Relaxed point defects in La2Ti2O7 (P21)

Each is one defect in a periodic cell, named by the atoms that it adds and removes. Nearby atoms may have rearranged, and its site needn't be the most stable one. Unless it was free, the lattice is the bulk crystal's, which may come from another functional.

One interstitial O atom (La16O57Ti16, charge -2), loosely relaxed in r2SCAN:
89
Lattice="7.784 -5.5638 -0.0024 7.784 5.5638 -0.0024 -1.9456 0 12.9324" pbc="T T T"
O 2.928 -1.464 0.738
O 10.7 -1.404 0.751
O 6.82 -1.389 0.866
O 6.831 4.224 0.893
La 12.637 -0.001 1.111
O 6.818 -4.085 1.168
La 4.854 -0.086 1.241
O 6.74 1.497 1.181
La 1.029 0.001 1.282
La 8.76 -0.01 1.302
O 3.005 1.395 1.335
O 10.713 1.355 1.389
Ti 10.699 -2.625 2.217
Ti 10.67 2.93 2.237
Ti 6.835 -2.619 2.287
O 8.802 -2.56 2.341
Ti 6.816 2.959 2.28
O 8.729 3.006 2.353
O 4.876 -2.507 2.486
O 4.865 3.296 2.492
O 2.455 -0.741 3.398
O 7.291 -0.782 3.452
O 10.559 -0.733 3.576
O 6.939 4.802 3.608
O 4.88 -0.15 3.761
O 6.926 -3.425 4.067
O 6.87 2.148 4.065
O 2.873 2.169 4.07
O 10.602 2.18 4.085
Ti 3.221 0.393 4.707
Ti 6.536 0.384 4.745
Ti 6.906 -5.117 4.987
La 8.775 -2.171 5.045
Ti 10.601 0.464 4.96
La 4.862 3.446 4.958
La 8.767 3.413 5.048
La 4.874 -2.485 5.069
O 12.641 0.642 5.107
O 0.944 0.395 5.369
O 8.773 0.411 5.355
O 4.871 1.213 5.559
O 3.258 -0.944 6.091
O 6.469 -0.937 6.13
O 10.927 -0.979 6.293
O 6.569 4.586 6.318
O 6.826 -3.728 6.72
O 10.681 1.84 6.722
O 2.72 1.869 6.816
O 7.014 1.868 6.822
O 8.698 -1.878 7.582
O 8.819 3.69 7.589
La 4.875 0.533 7.744
La 12.657 0.475 7.735
La 0.976 0.585 7.909
La 8.748 0.58 7.892
O 4.865 -2.4 7.973
Ti 2.911 -2.277 8.022
Ti 6.832 -2.272 8.026
Ti 10.689 -2.299 8
O 4.865 3.144 8.028
Ti 6.835 3.271 8.01
O 3.008 -0.508 8.832
O 6.731 -0.518 8.853
O 10.779 -0.502 8.871
O 6.737 5.058 8.887
O 7.202 -3.349 9.439
O 10.324 2.2 9.429
O 2.481 2.219 9.469
O 7.244 2.223 9.483
O 12.653 0.735 10.394
O 4.872 0.756 10.401
O 0.978 0.098 10.485
O 8.76 0.121 10.487
Ti 10.724 0.304 10.639
Ti -0.96 0.285 10.68
Ti 2.939 0.315 10.66
Ti 6.824 0.315 10.683
La 8.763 -2.532 11.443
La 8.763 3.041 11.425
O 3.074 -1.181 11.669
O 6.675 -1.179 11.686
O 10.851 -1.154 11.721
O 6.676 4.382 11.716
La 4.884 -2.8 11.846
La 4.873 2.761 11.87
O 6.946 -4.058 12.107
O 2.809 1.506 12.085
O 6.925 1.494 12.133
O 10.591 1.518 12.084

One interstitial O atom (La16O57Ti16), loosely relaxed in r2SCAN:
89
Lattice="7.784 -5.5638 -0.0024 7.784 5.5638 -0.0024 -1.9456 0 12.9324" pbc="T T T"
O 10.8 -1.454 0.785
O 2.984 -1.418 0.765
O 6.759 -1.354 0.893
O 6.752 4.199 0.913
O 6.851 -4.063 1.132
La 0.99 -0.062 1.097
La 8.799 -0.094 1.111
La 12.646 0.093 1.162
O 6.931 1.517 1.199
La 4.869 0.05 1.327
O 2.865 1.363 1.33
O 10.622 1.427 1.364
Ti 10.686 -2.69 2.219
Ti 10.682 2.966 2.25
Ti 6.837 -2.626 2.27
Ti 6.823 2.965 2.311
O 8.745 -2.401 2.388
O 4.868 -2.574 2.476
O 4.88 2.851 2.495
O 8.777 3.417 2.536
O 10.228 -0.649 3.432
O 3.237 -0.656 3.515
O 11.659 -0.382 3.538
O 6.679 -0.737 3.578
O 6.55 4.811 3.62
O 6.936 -3.44 4.062
O 6.981 2.113 4.081
O 2.84 2.199 4.101
O 10.598 2.191 4.103
Ti 2.952 0.434 4.922
Ti 6.799 -5.135 4.965
La 4.888 -2.263 4.961
Ti 6.85 0.409 4.976
Ti 10.741 0.503 5.03
La 4.933 3.215 5.025
O 0.997 0.253 5.136
La 8.783 -2.291 5.174
O 4.884 0.786 5.248
La 8.773 3.286 5.173
O 8.737 0.306 5.339
O 12.71 0.93 5.392
O 3.16 -1.017 6.242
O 10.981 -1.029 6.169
O 6.567 -1.025 6.287
O 6.592 4.568 6.304
O 7.11 -3.768 6.718
O 10.54 1.743 6.705
O 2.735 1.782 6.729
O 6.951 1.797 6.728
O 8.789 -1.903 7.652
La 4.878 0.451 7.741
O 8.779 3.591 7.658
La 12.692 0.474 7.768
O 4.891 -2.553 7.898
La 8.759 0.521 7.95
O 4.869 3.025 7.92
Ti 2.937 -2.342 8.015
Ti 6.863 -2.341 7.998
Ti 10.7 -2.349 8.023
La 1.001 0.478 7.952
Ti 6.834 3.218 8.026
O 10.843 -0.589 8.84
O 3.06 -0.626 8.88
O 6.702 -0.614 8.886
O 6.722 4.942 8.905
O 7.217 -3.457 9.412
O 2.549 2.128 9.44
O 7.208 2.107 9.432
O 10.353 2.113 9.413
O 4.881 0.705 10.414
O 12.672 0.719 10.403
O 8.779 0.041 10.452
O 0.998 0.063 10.469
Ti 10.734 0.27 10.637
Ti -0.964 0.293 10.661
Ti 2.957 0.27 10.691
Ti 6.82 0.279 10.653
La 8.798 -2.539 11.442
La 8.788 3.041 11.461
O 3.071 -1.211 11.697
O 6.708 -1.187 11.742
O 10.871 -1.193 11.683
La 4.872 -2.789 11.842
O 6.687 4.391 11.75
La 4.875 2.741 11.887
O 6.954 -4.055 12.061
O 2.826 1.468 12.13
O 6.959 1.489 12.067
O 10.59 1.485 12.076

One interstitial O atom (La16O57Ti16, charge +2), loosely relaxed in r2SCAN:
89
Lattice="7.784 -5.5638 -0.0024 7.784 5.5638 -0.0024 -1.9456 0 12.9324" pbc="T T T"
O 2.953 -1.376 0.802
O 10.776 -1.376 0.763
O 6.734 -1.25 0.95
O 6.694 4.299 0.934
La 0.951 0.003 1.08
La 8.743 0.081 1.053
O 6.923 -3.931 1.198
La 4.813 0.178 1.187
O 6.856 1.614 1.16
O 2.8 1.42 1.44
O 10.587 1.462 1.434
La 12.664 0.288 1.671
Ti 6.856 -2.482 2.332
Ti 10.671 3.03 2.288
Ti 6.815 3.053 2.312
Ti 10.701 -2.644 2.365
O 4.863 -2.699 2.502
O 8.806 -2.08 2.5
O 4.829 2.916 2.504
O 8.728 3.429 2.558
O 3.223 -0.773 3.567
O 6.551 -0.805 3.639
O 6.445 4.821 3.592
O 11.009 -0.764 3.672
O 6.968 -3.487 4.048
O 2.769 2.104 4.114
O 6.898 2.095 4.067
O 10.571 2.106 4.115
Ti 2.917 0.359 4.938
Ti 6.807 -5.17 4.98
La 4.872 -2.336 4.98
Ti 6.777 0.407 4.974
Ti 10.711 0.438 5.005
La 4.858 3.228 5.026
O 0.959 0.136 5.134
La 8.721 -2.299 5.156
O 8.752 0.202 5.192
La 8.733 3.187 5.188
O 4.843 0.757 5.284
O 12.645 0.799 5.286
O 3.13 -1.091 6.288
O 6.566 -1.052 6.312
O 6.559 4.511 6.298
O 10.944 -0.999 6.462
O 7.013 -3.836 6.683
O 2.654 1.696 6.651
O 7.028 1.717 6.696
O 10.486 1.721 6.737
O 8.754 -1.965 7.667
O 8.742 3.554 7.692
La 4.874 0.363 7.768
La 12.672 0.487 7.755
O 4.846 2.857 7.814
O 4.854 -2.582 7.859
Ti 10.684 -2.509 7.882
La 8.718 0.472 7.932
Ti 6.834 -2.362 7.971
Ti 2.902 -2.343 7.962
La 0.928 0.412 7.963
Ti 6.784 3.183 8.003
O 3.042 -0.7 8.914
O 6.694 -0.687 8.936
O 6.603 4.873 8.919
O 10.95 -0.869 9.109
O 2.459 1.961 9.309
O 7.17 -3.534 9.355
O 10.34 2.023 9.423
O 7.155 2.055 9.388
O 8.768 0.122 10.447
O 4.84 0.751 10.406
O 12.621 0.854 10.436
O 11.037 -1.313 10.504
O 0.933 -0.002 10.453
Ti 6.751 0.387 10.642
Ti 2.898 0.315 10.653
Ti -1.057 0.366 10.653
Ti 10.622 0.611 10.697
La 8.736 -2.461 11.215
La 8.699 3.214 11.488
O 3.03 -1.115 11.76
O 6.692 -1.07 11.765
O 6.604 4.473 11.779
La 4.885 -2.673 11.927
La 4.808 2.834 11.913
O 6.963 -3.98 12.026
O 2.736 1.565 12.047
O 6.886 1.617 12.042
O 10.574 1.589 12.18
O 10.01 -1.191 12.837

One interstitial O atom (La16O57Ti16, charge +4), loosely relaxed in r2SCAN:
89
Lattice="7.784 -5.5638 -0.0024 7.784 5.5638 -0.0024 -1.9456 0 12.9324" pbc="T T T"
O 10.966 -1.394 0.665
O 2.928 -1.336 0.808
O 6.525 4.313 0.89
O 6.73 -1.192 0.957
La 0.91 0.038 1.048
La 8.725 0.151 1.131
O 6.851 1.627 1.135
O 6.94 -3.878 1.202
La 4.773 0.228 1.189
O 10.606 1.497 1.413
O 2.718 1.454 1.454
La 12.698 0.453 1.809
Ti 6.84 -2.414 2.34
Ti 6.757 3.048 2.303
Ti 10.642 3.076 2.283
Ti 10.635 -2.653 2.447
O 4.868 -2.674 2.504
O 8.819 -2.018 2.493
O 4.797 2.869 2.487
O 8.684 3.422 2.48
O 3.204 -0.789 3.579
O 11.018 -0.762 3.631
O 6.45 4.808 3.576
O 6.553 -0.819 3.664
O 6.971 -3.5 4.021
O 6.881 2.084 4.032
O 2.754 2.106 4.123
O 10.546 2.099 4.093
Ti 6.816 -5.172 4.97
La 4.86 -2.335 4.99
Ti 2.914 0.329 4.966
Ti 6.763 0.411 4.988
Ti 10.699 0.426 4.984
La 4.858 3.234 5.049
O 0.96 0.121 5.135
La 8.687 -2.3 5.194
O 8.748 0.199 5.19
La 8.719 3.176 5.195
O 4.838 0.757 5.3
O 12.643 0.792 5.257
O 3.119 -1.091 6.304
O 6.573 -1.051 6.34
O 6.56 4.513 6.299
O 10.938 -1.012 6.441
O 2.641 1.698 6.629
O 7.011 -3.831 6.663
O 7.031 1.719 6.677
O 10.495 1.71 6.724
O 8.756 -1.972 7.696
La 12.681 0.468 7.739
O 8.733 3.53 7.699
La 4.889 0.353 7.804
O 4.846 2.852 7.799
O 4.854 -2.596 7.861
Ti 10.686 -2.512 7.864
La 0.93 0.394 7.949
La 8.72 0.469 7.931
Ti 2.899 -2.358 7.96
Ti 6.824 -2.37 7.97
Ti 6.784 3.171 8.019
O 3.042 -0.72 8.925
O 6.6 4.847 8.928
O 6.702 -0.735 8.992
O 10.954 -0.874 9.102
O 7.184 -3.567 9.34
O 2.497 1.934 9.29
O 7.127 1.999 9.382
O 10.319 2.016 9.415
O 12.625 0.867 10.425
O 11.058 -1.303 10.484
O 0.928 0.003 10.457
O 8.792 0.084 10.494
O 4.857 0.67 10.463
Ti -1.047 0.342 10.648
Ti 2.913 0.29 10.651
Ti 6.815 0.342 10.687
Ti 10.694 0.646 10.671
La 8.738 -2.551 11.062
La 8.712 3.197 11.524
O 3.018 -1.111 11.789
La 4.847 2.803 11.847
O 6.597 4.466 11.794
O 6.792 -1.089 11.867
O 6.977 -3.982 11.998
La 4.916 -2.643 11.953
O 2.72 1.595 12.026
O 6.902 1.604 12.055
O 10.601 1.59 12.173
O 10.068 -1.093 12.822

One interstitial O atom (La16O57Ti16, charge -1, atomic moments summing to 0.9 μB), loosely relaxed in r2SCAN:
89
Lattice="7.784 -5.5638 -0.0024 7.784 5.5638 -0.0024 -1.9456 0 12.9324" pbc="T T T"
O 10.688 -1.394 0.748
O 2.919 -1.424 0.756
O 6.834 -1.344 0.88
O 6.843 4.235 0.884
La 12.633 -0.029 1.081
O 6.759 -4.042 1.193
La 4.852 -0.034 1.151
O 6.747 1.516 1.164
La 1.016 0.039 1.278
La 8.785 0.038 1.299
O 3.002 1.413 1.332
O 10.776 1.404 1.407
Ti 10.69 -2.61 2.216
Ti 6.83 -2.573 2.297
Ti 6.824 2.971 2.27
Ti 10.679 2.975 2.256
O 8.791 -2.556 2.359
O 8.739 3.003 2.368
O 4.866 3.307 2.487
O 4.874 -2.307 2.551
O 2.415 -0.713 3.443
O 7.323 -0.745 3.485
O 10.552 -0.716 3.563
O 6.949 4.816 3.598
O 4.868 -0.117 3.917
O 6.903 -3.41 4.073
O 2.876 2.176 4.067
O 6.863 2.153 4.057
O 10.62 2.19 4.098
Ti 3.041 0.396 4.788
Ti 6.708 0.388 4.818
La 4.863 3.431 4.943
Ti 6.892 -5.113 4.976
La 8.792 -2.2 5.049
Ti 10.624 0.465 4.951
La 4.869 -2.459 5.119
O 12.643 0.623 5.091
La 8.747 3.374 5.055
O 0.973 0.435 5.347
O 8.753 0.446 5.345
O 4.872 1.121 5.475
O 3.212 -0.965 6.14
O 6.512 -0.959 6.166
O 10.908 -1 6.267
O 6.594 4.573 6.292
O 6.82 -3.756 6.721
O 10.689 1.808 6.727
O 2.762 1.821 6.771
O 6.97 1.824 6.781
O 8.711 -1.922 7.579
O 8.804 3.647 7.585
La 12.658 0.454 7.739
La 4.876 0.505 7.763
La 0.97 0.561 7.913
La 8.752 0.557 7.903
O 4.865 -2.408 7.952
Ti 2.906 -2.299 8.018
Ti 6.833 -2.292 8.023
Ti 10.687 -2.323 7.98
O 4.865 3.126 7.978
Ti 6.838 3.249 7.997
O 3.004 -0.536 8.841
O 6.733 -0.541 8.854
O 10.783 -0.541 8.862
O 6.735 5.022 8.88
O 7.202 -3.375 9.435
O 2.496 2.183 9.438
O 10.318 2.176 9.426
O 7.237 2.197 9.458
O 12.652 0.733 10.383
O 4.871 0.751 10.391
O 0.977 0.103 10.478
O 8.76 0.102 10.474
Ti 2.942 0.317 10.645
Ti 10.729 0.299 10.63
Ti -0.963 0.287 10.674
Ti 6.828 0.304 10.677
La 8.752 -2.526 11.434
La 8.756 3.047 11.433
O 3.067 -1.162 11.699
O 6.673 -1.184 11.681
O 10.849 -1.163 11.712
O 6.68 4.383 11.707
La 4.883 -2.789 11.862
La 4.888 2.77 11.851
O 6.929 -4.064 12.113
O 2.812 1.516 12.072
O 6.939 1.491 12.128
O 10.59 1.515 12.068

One interstitial O atom (La16O57Ti16, charge +1, atomic moments summing to 0.9 μB), loosely relaxed in r2SCAN:
89
Lattice="7.784 -5.5638 -0.0024 7.784 5.5638 -0.0024 -1.9456 0 12.9324" pbc="T T T"
O 10.769 -1.473 0.763
O 2.964 -1.444 0.77
O 6.8 -1.383 0.886
O 6.779 4.191 0.897
O 6.868 -4.067 1.149
La 0.997 -0.081 1.095
La 8.792 -0.088 1.07
La 12.652 0.043 1.084
O 6.887 1.513 1.201
La 4.873 -0.032 1.265
O 2.894 1.336 1.325
O 10.641 1.406 1.363
Ti 10.699 -2.722 2.19
Ti 6.84 -2.637 2.279
Ti 10.684 2.934 2.255
Ti 6.828 2.964 2.304
O 8.785 -2.356 2.448
O 4.887 -2.542 2.469
O 4.864 2.984 2.511
O 8.774 3.378 2.532
O 10.216 -0.524 3.383
O 11.577 -0.373 3.443
O 3.202 -0.673 3.531
O 6.696 -0.751 3.591
O 6.576 4.792 3.643
O 6.925 -3.444 4.063
O 6.964 2.105 4.069
O 2.857 2.217 4.091
O 10.61 2.165 4.105
Ti 2.952 0.439 4.92
Ti 6.799 -5.135 4.972
La 4.884 -2.249 4.957
Ti 6.843 0.406 4.971
O 0.996 0.274 5.143
La 4.94 3.199 5.053
La 8.764 3.316 5.143
La 8.77 -2.316 5.19
Ti 10.72 0.571 5.203
O 4.892 0.773 5.244
O 8.754 0.312 5.343
O 12.694 0.905 5.375
O 10.968 -1.053 6.14
O 3.153 -1.022 6.25
O 6.577 -1.025 6.289
O 6.603 4.571 6.316
O 7.096 -3.771 6.714
O 10.55 1.707 6.725
O 2.739 1.778 6.733
O 6.944 1.799 6.721
O 8.79 3.576 7.648
O 8.783 -1.91 7.662
La 4.877 0.461 7.744
La 12.727 0.477 7.813
O 4.88 -2.557 7.879
O 4.869 3.036 7.91
Ti 10.697 -2.35 8.026
Ti 2.938 -2.306 8.043
Ti 6.855 -2.337 8.001
La 1.001 0.476 7.955
La 8.734 0.523 7.982
Ti 6.838 3.218 8.025
O 10.839 -0.584 8.832
O 3.065 -0.631 8.902
O 6.691 -0.618 8.889
O 6.739 4.931 8.914
O 7.2 -3.467 9.404
O 2.558 2.123 9.439
O 7.201 2.101 9.429
O 10.363 2.12 9.418
O 4.873 0.711 10.417
O 12.676 0.709 10.4
O 1.003 0.066 10.471
O 8.776 0.057 10.454
Ti 6.806 0.287 10.649
Ti 10.739 0.281 10.625
Ti -0.949 0.287 10.671
Ti 2.951 0.283 10.71
La 8.784 -2.529 11.418
La 8.777 3.033 11.469
O 3.073 -1.193 11.738
O 6.701 -1.183 11.724
O 10.865 -1.184 11.682
La 4.889 -2.799 11.835
O 6.698 4.388 11.751
La 4.887 2.761 11.872
O 6.962 -4.054 12.068
O 2.827 1.491 12.122
O 6.945 1.49 12.069
O 10.605 1.497 12.06

One interstitial O atom (La16O57Ti16, charge +3, atomic moments summing to 0.9 μB), loosely relaxed in r2SCAN:
89
Lattice="7.784 -5.5638 -0.0024 7.784 5.5638 -0.0024 -1.9456 0 12.9324" pbc="T T T"
O 10.781 -1.53 0.588
O 2.95 -1.372 0.801
O 6.603 4.318 0.912
O 6.727 -1.209 0.963
La 0.932 -0.001 1.053
La 8.713 0.14 1.092
O 6.845 1.624 1.127
O 6.956 -3.89 1.211
La 4.781 0.226 1.181
O 10.618 1.441 1.443
O 2.74 1.435 1.488
La 12.744 0.421 1.839
Ti 6.869 -2.424 2.35
Ti 10.655 3.039 2.281
Ti 6.772 3.061 2.287
O 4.872 -2.697 2.513
Ti 10.666 -2.656 2.462
O 8.815 -2.023 2.506
O 4.804 2.888 2.501
O 8.713 3.399 2.505
O 3.205 -0.796 3.58
O 11.024 -0.767 3.639
O 6.469 4.797 3.593
O 6.557 -0.827 3.666
O 6.978 -3.508 4.032
O 6.895 2.078 4.041
O 2.748 2.108 4.142
O 10.564 2.096 4.109
Ti 6.826 -5.174 4.986
La 4.869 -2.34 4.985
Ti 2.922 0.328 4.961
Ti 6.771 0.415 4.984
Ti 10.707 0.425 4.991
La 4.875 3.227 5.043
O 0.965 0.122 5.149
La 8.693 -2.293 5.197
O 8.753 0.201 5.19
La 8.726 3.177 5.179
O 4.84 0.755 5.288
O 12.648 0.786 5.258
O 3.134 -1.095 6.298
O 6.571 -1.055 6.334
O 6.556 4.513 6.305
O 10.942 -1.014 6.442
O 2.654 1.689 6.65
O 7.011 -3.835 6.668
O 7.027 1.717 6.681
O 10.501 1.705 6.736
O 8.754 -1.97 7.688
La 12.679 0.47 7.74
O 8.743 3.542 7.684
La 4.882 0.366 7.788
O 4.848 2.859 7.81
O 4.855 -2.595 7.861
Ti 10.691 -2.508 7.867
La 8.718 0.469 7.934
Ti 6.819 -2.358 7.964
Ti 2.902 -2.347 7.955
La 0.933 0.401 7.958
Ti 6.793 3.18 8.006
O 3.049 -0.709 8.922
O 6.609 4.86 8.922
O 6.693 -0.712 8.966
O 10.951 -0.865 9.101
O 7.182 -3.549 9.341
O 2.479 1.953 9.297
O 7.15 2.033 9.38
O 10.321 2.041 9.424
O 4.85 0.739 10.424
O 12.628 0.867 10.417
O 11.042 -1.299 10.498
O 0.94 0.009 10.453
O 8.783 0.1 10.465
Ti -1.056 0.366 10.642
Ti 2.898 0.319 10.651
Ti 6.777 0.369 10.657
Ti 10.658 0.635 10.659
La 8.717 -2.498 11.064
La 8.71 3.211 11.49
O 3.03 -1.095 11.779
O 6.709 -1.066 11.804
O 6.61 4.472 11.772
La 4.848 2.829 11.86
O 6.973 -3.976 12.005
La 4.898 -2.671 11.958
O 2.72 1.616 12.03
O 6.907 1.612 12.049
O 10.588 1.55 12.182
O 9.945 -1.081 12.909
